Relaxed structures from a DFT study of Ru(cyclo[C(CH(CH3)2)CHCHC(CH2)CHCH])(tmm) adsorbed on Ru(0001)

They can include metastable forms and reference structures, such as a clean host or a free molecule. Learned potentials proposed many of the starting structures, and made any amorphous part.

A slab (C14H19Ru101), relaxed in rev-vdW-DF2 with the first 50 atoms held:
134
Lattice="13.5531 0 0 -6.7765 11.7373 0 0 0 25" pbc="T T F"
Ru 0 1.565 6
Ru 2.711 1.565 6
Ru 5.421 1.565 6
Ru 8.132 1.565 6
Ru 10.842 1.565 6
Ru -1.355 3.912 6
Ru 1.355 3.912 6
Ru 4.066 3.912 6
Ru 6.777 3.912 6
Ru 9.487 3.912 6
Ru -2.711 6.26 6
Ru 0 6.26 6
Ru 2.711 6.26 6
Ru 5.421 6.26 6
Ru 8.132 6.26 6
Ru -4.066 8.607 6
Ru -1.355 8.607 6
Ru 1.355 8.607 6
Ru 4.066 8.607 6
Ru 6.776 8.607 6
Ru -5.421 10.955 6
Ru -2.711 10.955 6
Ru 0 10.955 6
Ru 2.711 10.955 6
Ru 5.421 10.955 6
Ru 1.355 0.782 8.138
Ru 4.066 0.782 8.138
Ru 6.777 0.782 8.138
Ru 9.487 0.782 8.138
Ru 12.198 0.782 8.138
Ru 0 3.13 8.138
Ru 2.711 3.13 8.138
Ru 5.421 3.13 8.138
Ru 8.132 3.13 8.138
Ru 10.843 3.13 8.138
Ru -1.355 5.477 8.138
Ru 1.355 5.477 8.138
Ru 4.066 5.477 8.138
Ru 6.777 5.477 8.138
Ru 9.487 5.477 8.138
Ru -2.711 7.825 8.138
Ru 0 7.825 8.138
Ru 2.711 7.825 8.138
Ru 5.421 7.825 8.138
Ru 8.132 7.825 8.138
Ru -4.066 10.172 8.138
Ru -1.355 10.172 8.138
Ru 1.355 10.172 8.138
Ru 4.066 10.172 8.138
Ru 6.777 10.172 8.138
Ru 8.13 6.261 10.242
Ru 0.008 1.563 10.266
Ru 2.701 1.563 10.269
Ru 5.406 1.572 10.254
Ru 8.131 1.561 10.289
Ru 10.861 1.567 10.256
Ru -1.351 3.921 10.266
Ru 1.356 3.91 10.277
Ru 4.061 3.921 10.267
Ru 6.79 3.906 10.295
Ru 9.473 3.903 10.288
Ru -2.703 6.261 10.261
Ru 0.007 6.254 10.273
Ru 2.705 6.254 10.273
Ru 5.414 6.265 10.262
Ru -4.069 8.601 10.272
Ru -1.354 8.603 10.29
Ru 1.355 8.608 10.275
Ru 4.066 8.604 10.288
Ru 6.778 8.6 10.272
Ru -2.716 10.949 10.284
Ru -5.421 10.955 10.277
Ru -0.012 10.965 10.282
Ru 2.722 10.962 10.281
Ru 5.422 10.951 10.283
Ru 1.359 0.778 12.342
Ru 4.052 0.785 12.339
Ru 12.21 0.788 12.338
Ru 0 3.126 12.337
Ru 2.714 3.127 12.337
Ru 5.368 3.117 12.321
Ru 10.896 3.116 12.317
Ru 1.357 5.448 12.341
Ru -1.304 5.468 12.325
Ru 4.022 5.472 12.326
Ru -2.705 7.815 12.334
Ru 5.409 7.811 12.33
Ru -4.059 10.189 12.335
Ru 6.777 10.184 12.338
Ru 9.661 0.748 12.378
Ru 6.603 0.751 12.379
Ru 6.729 5.461 12.359
Ru 9.542 5.459 12.352
Ru -0.039 7.815 12.371
Ru 2.755 7.813 12.371
Ru 8.132 7.834 12.391
Ru 4.109 10.148 12.361
Ru -1.404 10.15 12.364
Ru 8.133 3.163 12.46
Ru 1.355 10.176 12.457
Ru 8.135 0.99 14.129
C 0.115 9.249 14.202
C 2.6 9.247 14.205
C 9.386 6.699 14.394
H 0.127 8.123 14.381
H 2.589 8.123 14.385
C 8.155 4.507 14.494
C 6.911 5.27 14.498
C 9.406 5.259 14.481
C 6.934 6.71 14.462
C 8.163 7.488 14.531
H 6.761 9.99 14.54
C 1.358 9.898 14.63
H -3.235 7.211 14.689
H -0.799 9.677 14.655
H 3.514 9.678 14.657
H 6.006 7.212 14.766
C 8.151 3.085 14.859
H 6.018 4.782 14.901
H 10.299 4.774 14.889
H -4.434 9.292 15.14
H 7.231 2.821 15.417
H 9.076 2.813 15.405
C 8.261 8.681 15.489
C 7.035 9.582 15.539
C 1.357 11.091 15.475
H 6.146 9.059 15.928
H 0.444 11.202 16.081
H 2.269 11.201 16.083
H 7.225 10.454 16.183
H -4.064 7.566 16.934
C 8.571 8.17 16.909
H 7.745 7.544 17.283
H -4.855 9.014 17.604

A slab (C14H19Ru101), relaxed in rev-vdW-DF2 with the first 50 atoms held:
134
Lattice="13.5531 0 0 -6.7765 11.7373 0 0 0 25" pbc="T T F"
Ru 0 1.565 6
Ru 2.711 1.565 6
Ru 5.421 1.565 6
Ru 8.132 1.565 6
Ru 10.842 1.565 6
Ru -1.355 3.912 6
Ru 1.355 3.912 6
Ru 4.066 3.912 6
Ru 6.777 3.912 6
Ru 9.487 3.912 6
Ru -2.711 6.26 6
Ru 0 6.26 6
Ru 2.711 6.26 6
Ru 5.421 6.26 6
Ru 8.132 6.26 6
Ru -4.066 8.607 6
Ru -1.355 8.607 6
Ru 1.355 8.607 6
Ru 4.066 8.607 6
Ru 6.776 8.607 6
Ru -5.421 10.955 6
Ru -2.711 10.955 6
Ru 0 10.955 6
Ru 2.711 10.955 6
Ru 5.421 10.955 6
Ru 1.355 0.782 8.138
Ru 4.066 0.782 8.138
Ru 6.777 0.782 8.138
Ru 9.487 0.782 8.138
Ru 12.198 0.782 8.138
Ru 0 3.13 8.138
Ru 2.711 3.13 8.138
Ru 5.421 3.13 8.138
Ru 8.132 3.13 8.138
Ru 10.843 3.13 8.138
Ru -1.355 5.477 8.138
Ru 1.355 5.477 8.138
Ru 4.066 5.477 8.138
Ru 6.777 5.477 8.138
Ru 9.487 5.477 8.138
Ru -2.711 7.825 8.138
Ru 0 7.825 8.138
Ru 2.711 7.825 8.138
Ru 5.421 7.825 8.138
Ru 8.132 7.825 8.138
Ru -4.066 10.172 8.138
Ru -1.355 10.172 8.138
Ru 1.355 10.172 8.138
Ru 4.066 10.172 8.138
Ru 6.777 10.172 8.138
Ru -1.353 3.912 10.245
Ru -0.003 1.57 10.271
Ru 2.713 1.562 10.282
Ru 5.416 1.56 10.267
Ru 8.138 1.558 10.267
Ru 10.841 1.557 10.261
Ru 1.347 3.913 10.276
Ru 4.066 3.913 10.285
Ru 6.77 3.894 10.257
Ru 9.489 3.928 10.291
Ru 5.424 6.245 10.283
Ru -2.722 6.251 10.292
Ru 0.008 6.264 10.262
Ru 2.707 6.261 10.287
Ru 8.13 6.261 10.287
Ru -4.052 8.62 10.256
Ru -1.348 8.605 10.268
Ru 1.352 8.615 10.274
Ru 4.065 8.609 10.277
Ru 6.792 8.613 10.281
Ru -5.422 10.956 10.283
Ru -2.708 10.962 10.269
Ru -0.003 10.957 10.276
Ru 2.703 10.955 10.274
Ru 5.418 10.957 10.288
Ru 9.461 0.745 12.325
Ru 1.366 0.762 12.337
Ru 4.069 0.778 12.341
Ru 6.777 0.784 12.337
Ru 12.185 0.781 12.331
Ru 2.727 3.127 12.346
Ru 5.43 3.116 12.338
Ru 8.097 3.09 12.319
Ru 1.348 5.496 12.331
Ru -2.695 7.873 12.322
Ru 0.02 7.868 12.326
Ru -4.052 10.176 12.34
Ru -1.356 10.171 12.337
Ru 1.33 10.187 12.338
Ru 0.014 3.119 12.396
Ru 10.806 3.095 12.351
Ru 6.668 5.349 12.379
Ru -1.337 5.528 12.364
Ru 4.028 5.455 12.358
Ru 2.683 7.797 12.37
Ru 8.189 7.984 12.377
Ru 4.078 10.213 12.37
Ru 6.778 10.22 12.361
Ru 9.52 5.457 12.459
Ru 5.424 7.822 12.454
Ru 7.639 6.548 14.137
C 4.007 7.225 14.204
C 5.247 9.379 14.199
C 11.99 2.646 14.424
C -0.379 4.789 14.433
H 3.038 7.795 14.385
H 4.266 9.93 14.382
H 2.652 2.814 14.529
C -0.277 3.331 14.541
C 10.719 3.326 14.484
C 10.657 4.783 14.494
C -1.629 5.503 14.497
C 5.191 7.978 14.627
H 1.074 0.8 14.724
H 11.966 1.585 14.708
H 0.502 5.369 14.741
H 3.928 6.219 14.659
H 6.074 9.957 14.654
H 9.863 2.776 14.886
C 9.413 5.466 14.87
H -1.622 6.522 14.896
H 2.221 4.402 15.254
C 2.158 3.316 15.398
H 8.726 4.777 15.397
H 9.627 6.386 15.452
C 6.224 7.386 15.474
C 0.734 2.79 15.572
C 0.78 1.267 15.688
H -0.179 0.823 15.993
H 5.863 6.545 16.088
H 6.778 8.124 16.076
H 2.778 3.051 16.269
H 1.538 0.968 16.428
H 0.365 3.178 16.546

A slab (C14H19Ru101), relaxed in rev-vdW-DF2 with the first 50 atoms held:
134
Lattice="13.5531 0 0 -6.7765 11.7373 0 0 0 25" pbc="T T F"
Ru 0 1.565 6
Ru 2.711 1.565 6
Ru 5.421 1.565 6
Ru 8.132 1.565 6
Ru 10.842 1.565 6
Ru -1.355 3.912 6
Ru 1.355 3.912 6
Ru 4.066 3.912 6
Ru 6.777 3.912 6
Ru 9.487 3.912 6
Ru -2.711 6.26 6
Ru 0 6.26 6
Ru 2.711 6.26 6
Ru 5.421 6.26 6
Ru 8.132 6.26 6
Ru -4.066 8.607 6
Ru -1.355 8.607 6
Ru 1.355 8.607 6
Ru 4.066 8.607 6
Ru 6.776 8.607 6
Ru -5.421 10.955 6
Ru -2.711 10.955 6
Ru 0 10.955 6
Ru 2.711 10.955 6
Ru 5.421 10.955 6
Ru 1.355 0.782 8.138
Ru 4.066 0.782 8.138
Ru 6.777 0.782 8.138
Ru 9.487 0.782 8.138
Ru 12.198 0.782 8.138
Ru 0 3.13 8.138
Ru 2.711 3.13 8.138
Ru 5.421 3.13 8.138
Ru 8.132 3.13 8.138
Ru 10.843 3.13 8.138
Ru -1.355 5.477 8.138
Ru 1.355 5.477 8.138
Ru 4.066 5.477 8.138
Ru 6.777 5.477 8.138
Ru 9.487 5.477 8.138
Ru -2.711 7.825 8.138
Ru 0 7.825 8.138
Ru 2.711 7.825 8.138
Ru 5.421 7.825 8.138
Ru 8.132 7.825 8.138
Ru -4.066 10.172 8.138
Ru -1.355 10.172 8.138
Ru 1.355 10.172 8.138
Ru 4.066 10.172 8.138
Ru 6.777 10.172 8.138
Ru -1.337 3.921 10.247
Ru -0.02 1.564 10.284
Ru 2.712 1.567 10.265
Ru 5.42 1.557 10.273
Ru 8.143 1.562 10.295
Ru 10.827 1.571 10.267
Ru 1.354 3.909 10.271
Ru 4.061 3.909 10.26
Ru 6.78 3.906 10.291
Ru 9.485 3.908 10.287
Ru -2.702 6.261 10.276
Ru 0.002 6.268 10.27
Ru 2.723 6.263 10.276
Ru 5.418 6.264 10.256
Ru 8.137 6.269 10.264
Ru -4.063 8.61 10.273
Ru -1.349 8.606 10.272
Ru 1.355 8.605 10.272
Ru 4.07 8.604 10.28
Ru 6.773 8.613 10.278
Ru -5.419 10.95 10.265
Ru 0.002 10.945 10.27
Ru 2.711 10.937 10.253
Ru -2.71 10.954 10.268
Ru 5.415 10.981 10.29
Ru 4.056 0.739 12.325
Ru 6.755 0.722 12.328
Ru 2.707 3.11 12.32
Ru -1.347 5.495 12.332
Ru 1.354 5.504 12.325
Ru 9.523 5.532 12.325
Ru -2.705 7.822 12.337
Ru -0.001 7.829 12.342
Ru 2.702 7.846 12.332
Ru 5.422 7.857 12.335
Ru 8.167 7.868 12.326
Ru 4.058 10.136 12.335
Ru 6.769 10.132 12.329
Ru -4.038 10.153 12.331
Ru -1.358 10.171 12.337
Ru 1.37 10.155 12.343
Ru 1.371 0.75 12.353
Ru 9.366 0.651 12.378
Ru 5.4 3.076 12.378
Ru 0.016 3.156 12.379
Ru 10.867 3.306 12.364
Ru 4.074 5.474 12.386
Ru 6.828 5.519 12.372
Ru 12.248 0.778 12.493
Ru 8.142 3.106 12.496
C 0.037 0.406 14.222
Ru 10.205 1.964 14.157
H 1.184 0.575 14.256
C 5.88 5.947 14.426
C 0.015 2.879 14.527
C 5.76 3.094 14.513
C 7.077 3.731 14.5
C 4.559 3.881 14.489
C 7.101 5.193 14.493
C 4.549 5.337 14.529
H 1.729 5.363 14.552
C -0.651 1.58 14.723
H 5.944 7.003 14.725
H 6.614 11.191 14.738
H 1.079 2.827 14.809
C 8.268 2.961 14.828
H 3.641 3.366 14.797
H 5.697 2.075 14.906
H 8.004 5.685 14.87
H -0.484 3.713 15.037
H 3.513 7.104 15.122
H 8.027 2.001 15.317
H 9.015 3.57 15.379
C 11.704 1.456 15.532
C 3.59 6.061 15.488
C 2.185 5.478 15.561
H 11.496 0.444 15.909
H 2.173 4.486 16.041
H 1.521 6.14 16.135
H 11.604 2.234 16.308
C 4.195 6.089 16.905
H 5.18 6.575 16.922
H 4.315 5.064 17.293
H 3.534 6.636 17.594
